Relaxed structures from a DFT study of Cl substituting for Si at the coincidence interface of C54 TiSi2(001) with Ru(0001)

They can include metastable forms and reference structures, such as a clean host or a free molecule. Learned potentials proposed many of the starting structures, and made any amorphous part.

A periodic cell (ClRu48Si55Ti28), relaxed in r2SCAN with the first 24 atoms held:
132
Lattice="9.5153 0 0 4.7153 8.2648 0 -1.969 -2.0813 23.2306" pbc="T T T"
Ru 2.445 -1.379 18.909
Ru 7.202 -1.379 18.909
Ru 4.803 2.753 18.909
Ru 9.56 2.753 18.909
Ru 0.071 0.02 18.952
Ru 4.828 0.02 18.952
Ru 2.451 1.391 18.99
Ru 7.209 1.391 18.99
Ru 2.429 4.152 18.952
Ru 7.186 4.152 18.952
Ru 4.808 5.523 18.99
Ru 9.566 5.523 18.99
Si -0.658 -1.303 20.881
Si 4.1 -1.303 20.881
Si 1.756 -0.006 20.886
Si 6.514 -0.006 20.886
Si 1.7 2.829 20.881
Si 6.458 2.829 20.881
Si 4.114 4.127 20.886
Si 8.872 4.127 20.886
Ti 4.128 1.396 21.057
Ti 8.885 1.396 21.057
Ti 6.485 5.529 21.057
Ti 11.243 5.529 21.057
Si 0.179 0.11 2.025
Si 4.936 0.115 2.021
Ti 2.59 1.506 2.033
Ti 7.356 1.503 2.02
Si 4.983 2.911 2.009
Si 9.766 2.904 2.029
Si 2.532 4.242 2.021
Si 7.294 4.245 2.014
Ti 4.948 5.64 2.036
Ti 9.707 5.638 2.035
Si 7.363 7.04 2.029
Si 12.126 7.035 2.026
Si 6.14 2.26 4.081
Ti 10.884 7.702 4.147
Si 3.809 0.847 4.157
Si 8.572 0.839 4.165
Si 1.358 2.181 4.159
Ti 3.763 3.59 4.161
Ti 8.526 3.581 4.158
Si 6.176 4.979 4.151
Si 10.937 4.965 4.154
Si 3.725 6.324 4.174
Si 8.48 6.316 4.156
Ti 6.128 7.717 4.163
Si 6.038 0.97 6.089
Ti 3.794 -0.541 6.281
Ti 8.517 -0.542 6.332
Si 1.43 0.855 6.294
Si 3.69 2.188 6.303
Si 8.486 2.19 6.276
Ti 6.133 3.577 6.279
Ti 10.906 3.579 6.291
Si 3.795 4.997 6.304
Si 8.565 4.987 6.295
Si 6.11 6.296 6.275
Si 10.821 6.271 6.278
Si 2.563 0.092 8.414
Cl 7.29 0.09 8.409
Ti 4.999 1.478 8.426
Si 2.594 2.914 8.43
Si 7.381 3.043 8.448
Si 4.908 4.199 8.42
Si 9.693 4.197 8.421
Si 5.085 7.002 8.413
Si 9.593 6.968 8.403
Ti 9.687 1.47 8.459
Ti 7.314 5.625 8.46
Ti 12.086 5.695 8.473
Ti 7.299 1.449 10.45
Ti 2.529 1.498 10.498
Ti 4.867 5.621 10.503
Ti 9.634 5.626 10.5
Si 0.172 0.11 10.711
Si 4.866 0.119 10.676
Si 4.929 2.774 10.662
Si 9.662 2.791 10.686
Si 2.464 4.192 10.669
Si 7.246 4.263 10.695
Si 7.272 6.941 10.681
Si 12.012 6.721 10.852
Ru 6.438 0.008 12.536
Ru 1.689 0.005 12.589
Ru 8.768 1.378 12.637
Ru 1.656 2.737 12.625
Ru 6.425 2.74 12.585
Ru 4.029 4.13 12.557
Ru 8.791 4.14 12.584
Ru 8.773 6.875 12.613
Ru 4.024 1.37 12.652
Ru 6.38 5.506 12.662
Ru 11.125 5.458 12.704
Ru 4.045 6.875 12.652
Ru 4.839 0.002 14.748
Ru 2.443 1.373 14.732
Ru 7.195 1.372 14.721
Ru 4.82 2.753 14.74
Ru 7.191 4.128 14.748
Ru 4.8 5.5 14.734
Ru 9.539 5.512 14.744
Ru 0.078 0.015 14.759
Ru 9.572 2.746 14.751
Ru 2.445 4.117 14.765
Ru 7.174 6.88 14.756
Ru 11.929 6.884 14.751
Ru -0.711 -1.377 16.814
Ru 4.045 -1.373 16.82
Ru 1.665 0.003 16.816
Ru 6.423 0.006 16.812
Ru 4.025 1.377 16.837
Ru 8.773 1.378 16.84
Ru 1.645 2.751 16.819
Ru 6.404 2.752 16.812
Ru 4.026 4.132 16.817
Ru 8.777 4.132 16.814
Ru 6.38 5.505 16.84
Ru 11.136 5.505 16.839
Si 0.576 -1.96 23.14
Si 5.332 -1.963 23.134
Ti 2.999 -0.576 23.099
Ti 7.757 -0.575 23.1
Si 0.664 0.805 23.13
Si 5.423 0.807 23.128
Si 2.934 2.183 23.131
Si 7.69 2.174 23.139
Ti 5.357 3.559 23.099
Ti 10.114 3.557 23.098
Si 3.024 4.939 23.132
Si 7.78 4.936 23.131

A periodic cell (ClRu48Si55Ti28), relaxed in r2SCAN with the first 24 atoms held:
132
Lattice="9.5153 0 0 4.7153 8.2648 0 -1.969 -2.0813 23.2306" pbc="T T T"
Ru 2.445 -1.379 18.909
Ru 7.202 -1.379 18.909
Ru 4.803 2.753 18.909
Ru 9.56 2.753 18.909
Ru 0.071 0.02 18.952
Ru 4.828 0.02 18.952
Ru 2.451 1.391 18.99
Ru 7.209 1.391 18.99
Ru 2.429 4.152 18.952
Ru 7.186 4.152 18.952
Ru 4.808 5.523 18.99
Ru 9.566 5.523 18.99
Si -0.658 -1.303 20.881
Si 4.1 -1.303 20.881
Si 1.756 -0.006 20.886
Si 6.514 -0.006 20.886
Si 1.7 2.829 20.881
Si 6.458 2.829 20.881
Si 4.114 4.127 20.886
Si 8.872 4.127 20.886
Ti 4.128 1.396 21.057
Ti 8.885 1.396 21.057
Ti 6.485 5.529 21.057
Ti 11.243 5.529 21.057
Si 0.176 0.07 2.019
Si 4.939 0.064 2.024
Ti 2.595 1.463 2.036
Ti 7.355 1.462 2.036
Si 5.007 2.859 2.019
Si 9.77 2.862 2.027
Si 2.536 4.201 2.022
Si 7.319 4.194 2.003
Ti 4.947 5.6 2.019
Ti 9.712 5.595 2.034
Si 7.365 6.989 2.027
Si 12.121 6.994 2.031
Si 6.155 4.833 4.08
Ti 6.123 7.656 4.146
Si 3.814 0.777 4.158
Si 8.571 0.774 4.173
Si 1.356 2.127 4.155
Si 6.119 2.118 4.15
Ti 3.764 3.51 4.156
Ti 8.528 3.505 4.161
Si 10.935 4.912 4.159
Si 8.486 6.249 4.158
Si 3.724 6.254 4.16
Ti 10.88 7.641 4.165
Si 6.26 6.122 6.091
Si 1.467 0.817 6.278
Si 6.179 0.803 6.269
Si 3.725 2.104 6.3
Si 8.498 2.099 6.31
Ti 6.159 3.52 6.279
Ti 10.899 3.516 6.29
Si 3.804 4.895 6.265
Si 8.602 4.908 6.3
Si 10.861 6.239 6.296
Ti 8.495 7.638 6.285
Ti 13.279 7.636 6.326
Si 2.684 0.108 8.415
Si 7.19 0.08 8.395
Si 2.594 2.881 8.432
Si 7.381 2.881 8.429
Si 4.903 4.033 8.44
Si 9.693 4.167 8.421
Ti 7.296 5.601 8.441
Ti 12.123 5.608 8.444
Cl 4.952 6.984 8.389
Si 9.722 6.987 8.425
Ti 9.723 1.378 8.481
Ti 4.974 1.454 8.462
Ti 4.88 5.641 10.444
Ti 2.489 1.446 10.502
Ti 7.262 1.456 10.506
Ti 9.616 5.578 10.495
Si 4.862 0.084 10.681
Si 4.904 2.758 10.698
Si 9.654 2.832 10.67
Si 2.479 4.246 10.671
Si 7.218 4.232 10.674
Si 7.281 6.919 10.699
Si 11.985 6.905 10.699
Si 0.112 0.274 10.85
Ru 4.029 4.169 12.544
Ru 1.693 0.038 12.633
Ru 6.419 0.038 12.58
Ru 1.653 2.771 12.606
Ru 6.417 2.771 12.615
Ru 8.777 4.17 12.583
Ru 6.361 5.527 12.629
Ru 4.027 6.906 12.57
Ru 8.778 6.903 12.618
Ru 4.014 1.393 12.664
Ru 8.757 1.446 12.716
Ru 11.129 5.529 12.653
Ru 2.439 1.403 14.74
Ru 7.174 1.392 14.746
Ru 4.809 2.78 14.745
Ru 2.437 4.155 14.744
Ru 4.792 5.528 14.718
Ru 9.551 5.53 14.73
Ru 11.933 6.904 14.742
Ru 0.071 0.02 14.756
Ru 4.83 0.023 14.758
Ru 9.578 2.791 14.765
Ru 7.189 4.161 14.752
Ru 7.168 6.89 14.754
Ru -0.714 -1.369 16.812
Ru 4.042 -1.366 16.817
Ru 1.664 0.014 16.815
Ru 6.42 0.01 16.818
Ru 4.022 1.392 16.839
Ru 8.776 1.391 16.84
Ru 1.646 2.772 16.818
Ru 6.398 2.771 16.815
Ru 4.021 4.151 16.812
Ru 8.777 4.152 16.818
Ru 6.372 5.519 16.84
Ru 11.137 5.521 16.838
Si 0.569 -1.992 23.142
Si 5.324 -1.995 23.143
Ti 2.991 -0.611 23.099
Ti 7.749 -0.608 23.098
Si 0.658 0.77 23.13
Si 5.414 0.761 23.123
Si 2.925 2.137 23.138
Si 7.684 2.139 23.141
Ti 5.349 3.524 23.098
Ti 10.107 3.523 23.1
Si 3.017 4.907 23.125
Si 7.772 4.903 23.131

A periodic cell (ClRu48Si55Ti28), relaxed in r2SCAN with the first 24 atoms held:
132
Lattice="9.5153 0 0 4.7153 8.2648 0 -1.969 -2.0813 23.2306" pbc="T T T"
Ru 2.445 -1.379 18.909
Ru 7.202 -1.379 18.909
Ru 4.803 2.753 18.909
Ru 9.56 2.753 18.909
Ru 0.071 0.02 18.952
Ru 4.828 0.02 18.952
Ru 2.451 1.391 18.99
Ru 7.209 1.391 18.99
Ru 2.429 4.152 18.952
Ru 7.186 4.152 18.952
Ru 4.808 5.523 18.99
Ru 9.566 5.523 18.99
Si -0.658 -1.303 20.881
Si 4.1 -1.303 20.881
Si 1.756 -0.006 20.886
Si 6.514 -0.006 20.886
Si 1.7 2.829 20.881
Si 6.458 2.829 20.881
Si 4.114 4.127 20.886
Si 8.872 4.127 20.886
Ti 4.128 1.396 21.057
Ti 8.885 1.396 21.057
Ti 6.485 5.529 21.057
Ti 11.243 5.529 21.057
Si 0.19 0.111 2.004
Si 4.941 0.111 2.019
Ti 2.601 1.505 2.025
Ti 7.354 1.508 2.022
Si 5.012 2.904 2.02
Si 9.772 2.903 2.014
Si 2.541 4.244 2.017
Si 7.296 4.247 2.006
Ti 4.954 5.641 2.021
Ti 9.714 5.639 2.026
Si 7.371 7.036 2.018
Si 12.122 7.036 2.02
Si 8.577 0.824 4.126
Si 1.378 2.189 4.141
Si 6.135 2.18 4.145
Ti 3.777 3.581 4.148
Ti 8.536 3.586 4.127
Si 6.179 4.986 4.133
Si 10.938 4.982 4.149
Si 3.734 6.329 4.141
Si 8.494 6.329 4.147
Ti 6.135 7.722 4.141
Si 3.826 0.846 4.157
Ti 10.893 7.714 4.155
Si 8.579 2.155 6.201
Ti 6.141 3.596 6.236
Ti 3.793 -0.547 6.287
Ti 8.547 -0.545 6.274
Si 1.447 0.864 6.273
Si 6.205 0.855 6.295
Si 3.748 2.185 6.287
Ti 10.915 3.584 6.267
Si 3.779 5.011 6.257
Si 8.556 4.979 6.255
Si 6.09 6.325 6.259
Si 10.853 6.311 6.289
Si 7.397 2.758 8.184
Si 4.836 4.238 8.316
Si 2.572 0.141 8.393
Si 7.317 0.057 8.449
Ti 9.724 1.518 8.444
Si 2.61 2.957 8.426
Si 9.708 4.247 8.362
Ti 7.338 5.683 8.39
Ti 12.082 5.661 8.442
Si 4.975 7.071 8.409
Si 9.733 7.061 8.439
Ti 4.991 1.538 8.461
Cl 7.185 4.353 10.347
Ti 2.523 1.53 10.492
Ti 7.274 1.62 10.479
Ti 4.964 5.606 10.464
Ti 9.518 5.579 10.503
Si 7.28 7.157 10.631
Si 0.098 0.131 10.683
Si 4.9 0.129 10.681
Si 4.863 2.722 10.746
Si 9.732 2.776 10.712
Si 2.476 4.285 10.669
Si 12.029 6.908 10.695
Ru 6.444 0.014 12.543
Ru 4.048 4.144 12.537
Ru 1.66 0.022 12.588
Ru 8.76 1.406 12.644
Ru 1.666 2.753 12.647
Ru 11.117 5.506 12.642
Ru 4.028 6.869 12.588
Ru 8.755 6.87 12.602
Ru 4.013 1.359 12.687
Ru 6.374 2.705 12.73
Ru 8.804 4.103 12.683
Ru 6.411 5.513 12.688
Ru 2.431 1.374 14.744
Ru 4.805 5.51 14.712
Ru 9.557 5.513 14.743
Ru 7.166 6.883 14.742
Ru 11.934 6.881 14.733
Ru 0.067 0.003 14.753
Ru 4.842 -0.009 14.756
Ru 7.198 1.36 14.752
Ru 4.799 2.748 14.77
Ru 9.575 2.757 14.758
Ru 2.44 4.148 14.76
Ru 7.186 4.128 14.758
Ru -0.715 -1.381 16.813
Ru 4.042 -1.376 16.811
Ru 1.661 0.002 16.817
Ru 6.423 -0.008 16.818
Ru 4.016 1.369 16.845
Ru 8.783 1.372 16.838
Ru 1.649 2.757 16.824
Ru 6.4 2.754 16.824
Ru 4.023 4.143 16.812
Ru 8.778 4.137 16.822
Ru 6.378 5.512 16.84
Ru 11.14 5.514 16.841
Si 0.58 -1.958 23.133
Si 5.337 -1.959 23.136
Ti 3.003 -0.575 23.096
Ti 7.759 -0.573 23.092
Si 0.668 0.806 23.127
Si 5.425 0.807 23.123
Si 2.937 2.172 23.135
Si 7.695 2.176 23.135
Ti 5.36 3.56 23.093
Ti 10.118 3.558 23.095
Si 3.025 4.937 23.124
Si 7.783 4.938 23.127

A periodic cell (ClRu48Si55Ti28), relaxed in r2SCAN with the first 24 atoms held:
132
Lattice="9.5153 0 0 4.7153 8.2648 0 -1.969 -2.0813 23.2306" pbc="T T T"
Ru 2.445 -1.379 18.909
Ru 7.202 -1.379 18.909
Ru 4.803 2.753 18.909
Ru 9.56 2.753 18.909
Ru 0.071 0.02 18.952
Ru 4.828 0.02 18.952
Ru 2.451 1.391 18.99
Ru 7.209 1.391 18.99
Ru 2.429 4.152 18.952
Ru 7.186 4.152 18.952
Ru 4.808 5.523 18.99
Ru 9.566 5.523 18.99
Si -0.658 -1.303 20.881
Si 4.1 -1.303 20.881
Si 1.756 -0.006 20.886
Si 6.514 -0.006 20.886
Si 1.7 2.829 20.881
Si 6.458 2.829 20.881
Si 4.114 4.127 20.886
Si 8.872 4.127 20.886
Ti 4.128 1.396 21.057
Ti 8.885 1.396 21.057
Ti 6.485 5.529 21.057
Ti 11.243 5.529 21.057
Si 0.188 0.094 2.015
Si 4.943 0.094 2.008
Ti 2.6 1.489 2.026
Ti 7.361 1.485 2.024
Si 5.009 2.886 2.01
Si 9.772 2.885 2.025
Si 2.545 4.227 2.014
Si 7.308 4.224 2.017
Ti 4.964 5.618 2.022
Ti 9.719 5.62 2.025
Si 7.374 7.017 2.022
Si 12.136 7.014 2.012
Si 3.821 0.815 4.138
Si 8.579 0.818 4.147
Si 6.139 2.181 4.13
Ti 3.778 3.544 4.143
Si 6.182 4.941 4.147
Si 10.935 4.935 4.147
Si 3.733 6.28 4.133
Si 8.493 6.281 4.147
Ti 6.134 7.682 4.148
Ti 10.892 7.678 4.125
Si 1.372 2.155 4.155
Ti 8.533 3.549 4.157
Si 6.128 0.849 6.193
Ti 13.292 7.672 6.241
Si 1.46 0.821 6.28
Si 3.748 2.141 6.283
Si 8.511 2.148 6.297
Ti 10.919 3.55 6.284
Ti 6.166 3.554 6.28
Si 3.827 4.942 6.256
Si 8.576 4.96 6.287
Si 6.131 6.265 6.271
Si 10.879 6.29 6.258
Ti 8.511 7.686 6.258
Si 7.326 0.255 8.172
Si 9.696 7.014 8.345
Si 2.585 0.037 8.411
Ti 4.996 1.472 8.447
Ti 9.739 1.472 8.45
Si 2.634 2.872 8.408
Si 4.923 4.194 8.422
Si 9.686 4.186 8.415
Ti 7.33 5.594 8.448
Ti 12.109 5.58 8.379
Si 5.044 7.031 8.364
Si 7.387 2.934 8.461
Cl 12.075 6.906 10.33
Ti 7.265 1.363 10.473
Ti 2.534 1.465 10.489
Ti 4.82 5.659 10.495
Ti 9.769 5.668 10.479
Si 0.227 0.177 10.684
Si 4.837 0.165 10.722
Si 4.927 2.791 10.679
Si 9.65 2.787 10.691
Si 2.45 4.086 10.676
Si 7.247 4.253 10.692
Si 7.303 6.898 10.681
Ru 4.014 4.161 12.546
Ru 1.682 0.009 12.591
Ru 8.755 1.35 12.642
Ru 1.645 2.737 12.636
Ru 6.432 2.75 12.586
Ru 8.791 4.166 12.551
Ru 6.361 5.517 12.637
Ru 8.813 6.892 12.593
Ru 6.379 0.061 12.714
Ru 4.012 1.389 12.687
Ru 11.147 5.468 12.721
Ru 4.006 6.914 12.674
Ru 0.075 0.003 14.747
Ru 2.429 1.38 14.741
Ru 4.819 2.776 14.749
Ru 7.191 4.147 14.738
Ru 4.792 5.52 14.726
Ru 9.552 5.51 14.729
Ru 4.823 0.019 14.773
Ru 7.198 1.401 14.752
Ru 9.561 2.762 14.755
Ru 2.436 4.133 14.768
Ru 7.177 6.883 14.753
Ru 11.919 6.891 14.752
Ru -0.717 -1.371 16.816
Ru 4.042 -1.376 16.813
Ru 1.665 0.005 16.82
Ru 6.423 0.01 16.823
Ru 4.014 1.39 16.845
Ru 8.781 1.385 16.835
Ru 1.641 2.757 16.82
Ru 6.399 2.771 16.818
Ru 4.025 4.142 16.811
Ru 8.772 4.142 16.817
Ru 6.379 5.511 16.839
Ru 11.135 5.511 16.843
Si 0.576 -1.974 23.138
Si 5.334 -1.973 23.134
Ti 2.998 -0.59 23.092
Ti 7.757 -0.588 23.096
Si 0.664 0.79 23.126
Si 5.422 0.79 23.127
Si 2.934 2.159 23.135
Si 7.691 2.158 23.139
Ti 5.356 3.542 23.096
Ti 10.115 3.542 23.093
Si 3.022 4.924 23.126
Si 7.779 4.921 23.125

A slab (ClRu48Si55Ti28), relaxed in r2SCAN with the first 24 atoms held:
132
Lattice="9.5153 0 0 4.7153 8.2648 0 0 0 34.15" pbc="T T F"
Ru 4.803 2.753 12.722
Ru 9.56 2.753 12.722
Ru 7.16 6.886 12.722
Ru 11.917 6.886 12.722
Ru 0.071 0.02 12.765
Ru 4.828 0.02 12.765
Ru 2.451 1.391 12.802
Ru 7.209 1.391 12.802
Ru 2.429 4.152 12.765
Ru 7.186 4.152 12.765
Ru 4.808 5.523 12.802
Ru 9.566 5.523 12.802
Si 1.7 2.829 14.694
Si 6.458 2.829 14.694
Si 4.114 4.127 14.698
Si 8.872 4.127 14.698
Si 4.057 6.962 14.694
Si 8.815 6.962 14.694
Si 6.471 8.259 14.698
Si 11.229 8.259 14.698
Ti 4.128 1.396 14.869
Ti 8.885 1.396 14.869
Ti 6.485 5.529 14.869
Ti 11.243 5.529 14.869
Ru 1.663 0.004 6.505
Ru 6.42 0.004 6.505
Ru 4.032 1.383 6.506
Ru 8.789 1.383 6.506
Ru 1.649 2.765 6.504
Ru 6.406 2.765 6.504
Ru 4.02 4.136 6.505
Ru 8.778 4.136 6.505
Ru 6.389 5.515 6.506
Ru 11.147 5.515 6.506
Ru 4.007 6.897 6.504
Ru 8.764 6.897 6.505
Ru 0.073 0.011 8.526
Ru 4.83 0.012 8.526
Ru 2.445 1.387 8.525
Ru 7.203 1.387 8.525
Ru 4.816 2.761 8.523
Ru 9.573 2.761 8.523
Ru 2.43 4.144 8.526
Ru 7.188 4.144 8.526
Ru 4.803 5.519 8.525
Ru 9.56 5.519 8.525
Ru 7.173 6.894 8.523
Ru 11.931 6.894 8.523
Ru 1.663 0.004 10.62
Ru 6.421 0.004 10.62
Ru 4.026 1.385 10.639
Ru 8.784 1.385 10.639
Ru 1.638 2.765 10.62
Ru 6.396 2.765 10.62
Ru 4.021 4.136 10.619
Ru 8.779 4.136 10.62
Ru 6.384 5.517 10.639
Ru 11.141 5.517 10.639
Ru 3.996 6.898 10.62
Ru 8.754 6.898 10.62
Si 0.667 0.801 16.945
Si 5.424 0.799 16.945
Ti 5.36 3.552 16.916
Ti 10.118 3.553 16.917
Si 3.025 4.933 16.947
Si 7.783 4.932 16.944
Ti 7.717 7.686 16.916
Ti 12.475 7.684 16.915
Si 2.936 2.167 16.957
Si 7.694 2.164 16.957
Si 5.293 6.301 16.955
Si 10.052 6.298 16.958
Si 3.048 0.812 19.08
Si 7.805 0.813 19.078
Si 5.339 2.155 19.073
Si 10.094 2.152 19.073
Ti 2.991 3.548 19.084
Ti 7.752 3.549 19.078
Si 5.4 4.947 19.077
Si 10.165 4.946 19.087
Si 7.697 6.284 19.071
Si 12.447 6.286 19.078
Ti 5.348 7.682 19.082
Ti 10.109 7.68 19.084
Si 4.165 0.071 21.21
Si 8.919 0.088 21.215
Ti 1.812 1.489 21.215
Ti 6.567 1.468 21.21
Si 4.215 2.878 21.204
Si 8.972 2.881 21.209
Si 6.525 4.225 21.19
Si 11.282 4.22 21.218
Ti 4.165 5.621 21.218
Ti 8.926 5.614 21.224
Si 6.572 7.004 21.196
Si 11.332 7.011 21.222
Si 1.822 0.069 23.317
Ti 4.204 1.47 23.314
Ti 8.929 1.492 23.332
Si 6.584 2.893 23.295
Si 4.131 4.217 23.334
Ti 6.545 5.614 23.309
Ti 11.297 5.612 23.343
Si 6.541 0.074 23.394
Si 1.817 2.866 23.39
Si 8.928 4.206 23.367
Si 4.154 7.028 23.37
Si 8.951 7.011 23.373
Si 0.599 0.671 25.353
Si 3.126 2.196 25.435
Ti 5.389 3.56 25.434
Si 7.768 4.982 25.426
Si 5.339 6.234 25.431
Si 5.401 0.818 25.502
Si 7.612 2.17 25.451
Si 2.966 4.923 25.477
Si 10.134 6.319 25.522
Ti 7.695 7.728 25.536
Ti 10.113 3.491 25.594
Ti 12.499 7.704 25.638
Si 1.789 1.448 27.262
Si 8.869 1.486 27.45
Ti 7.69 3.645 27.515
Si 5.436 4.971 27.504
Ti 3.22 3.46 27.597
Si 10.08 5.096 27.619
Si 7.726 6.186 27.558
Ti 5.3 7.515 27.589
Ti 10.048 7.796 27.63
Si 12.541 5.983 27.67
Si 12.422 8.089 28.595
Cl 4.502 1.568 28.912

A slab (Ru48Si56Ti28), relaxed in r2SCAN with the first 24 atoms held:
132
Lattice="9.5153 0 0 4.7153 8.2648 0 0 0 34.15" pbc="T T F"
Ru 4.803 2.753 12.722
Ru 9.56 2.753 12.722
Ru 7.16 6.886 12.722
Ru 11.917 6.886 12.722
Ru 0.071 0.02 12.765
Ru 4.828 0.02 12.765
Ru 2.451 1.391 12.802
Ru 7.209 1.391 12.802
Ru 2.429 4.152 12.765
Ru 7.186 4.152 12.765
Ru 4.808 5.523 12.802
Ru 9.566 5.523 12.802
Si 1.7 2.829 14.694
Si 6.458 2.829 14.694
Si 4.114 4.127 14.698
Si 8.872 4.127 14.698
Si 4.057 6.962 14.694
Si 8.815 6.962 14.694
Si 6.471 8.259 14.698
Si 11.229 8.259 14.698
Ti 4.128 1.396 14.869
Ti 8.885 1.396 14.869
Ti 6.485 5.529 14.869
Ti 11.243 5.529 14.869
Ru 1.663 0.004 6.504
Ru 6.421 0.004 6.504
Ru 4.032 1.383 6.506
Ru 8.79 1.383 6.506
Ru 1.649 2.764 6.504
Ru 6.407 2.764 6.504
Ru 4.021 4.136 6.504
Ru 8.778 4.136 6.504
Ru 6.39 5.515 6.506
Ru 11.147 5.515 6.506
Ru 4.007 6.897 6.504
Ru 8.765 6.897 6.504
Ru 0.073 0.011 8.525
Ru 4.831 0.011 8.525
Ru 2.446 1.387 8.524
Ru 7.203 1.387 8.524
Ru 4.816 2.761 8.523
Ru 9.574 2.761 8.523
Ru 2.431 4.144 8.525
Ru 7.188 4.144 8.525
Ru 4.803 5.519 8.525
Ru 9.561 5.519 8.524
Ru 7.174 6.894 8.523
Ru 11.931 6.894 8.523
Ru 1.664 0.004 10.62
Ru 6.421 0.004 10.619
Ru 4.026 1.385 10.639
Ru 8.784 1.385 10.639
Ru 1.639 2.765 10.62
Ru 6.397 2.765 10.62
Ru 4.021 4.136 10.619
Ru 8.779 4.136 10.619
Ru 6.384 5.517 10.639
Ru 11.142 5.517 10.639
Ru 3.996 6.897 10.62
Ru 8.754 6.897 10.62
Si 0.666 0.798 16.947
Si 5.423 0.797 16.947
Ti 5.359 3.549 16.914
Ti 10.116 3.55 16.918
Si 3.023 4.928 16.947
Si 7.781 4.93 16.948
Ti 7.716 7.682 16.917
Ti 12.474 7.682 16.914
Si 2.935 2.162 16.96
Si 7.693 2.164 16.958
Si 5.293 6.295 16.958
Si 10.05 6.295 16.959
Si 3.047 0.809 19.083
Si 7.804 0.808 19.075
Si 5.333 2.151 19.07
Si 10.094 2.15 19.076
Ti 2.991 3.546 19.087
Ti 7.749 3.544 19.087
Si 5.406 4.941 19.077
Si 10.161 4.942 19.083
Si 7.692 6.283 19.077
Si 12.451 6.284 19.069
Ti 5.351 7.677 19.086
Ti 10.105 7.678 19.086
Si 4.165 0.085 21.215
Si 8.922 0.084 21.206
Ti 1.809 1.475 21.22
Ti 6.566 1.481 21.205
Si 4.215 2.873 21.213
Si 8.972 2.869 21.214
Si 6.521 4.213 21.213
Si 11.279 4.217 21.214
Ti 4.166 5.605 21.205
Ti 8.923 5.611 21.22
Si 6.57 7.001 21.215
Si 11.329 7.002 21.206
Si 6.535 0.077 23.314
Ti 4.188 1.484 23.341
Ti 8.946 1.467 23.337
Si 1.824 2.888 23.341
Si 6.601 2.876 23.344
Si 4.136 4.208 23.343
Si 8.913 4.197 23.341
Ti 6.549 5.602 23.342
Ti 11.307 5.619 23.337
Si 4.202 7.007 23.314
Si 1.803 0.065 23.355
Si 8.933 7.019 23.355
Ti 12.483 7.674 25.433
Si 0.659 0.795 25.473
Si 5.416 0.801 25.466
Si 7.722 2.099 25.485
Si 2.969 2.192 25.461
Ti 5.368 3.541 25.498
Ti 10.125 3.541 25.521
Si 7.767 4.892 25.462
Si 3.014 4.984 25.485
Si 5.32 6.282 25.466
Si 10.077 6.288 25.472
Ti 7.726 7.674 25.558
Si 2.992 1.031 27.603
Si 10.089 2.027 27.611
Si 5.335 2.082 27.598
Ti 7.762 3.462 27.595
Ti 2.976 3.621 27.595
Si 5.404 5 27.597
Si 10.165 5.056 27.61
Si 7.746 6.052 27.604
Ti 5.412 7.651 27.606
Ti 10.039 7.696 27.606
Si 7.806 0.661 27.658
Si 12.446 6.421 27.659
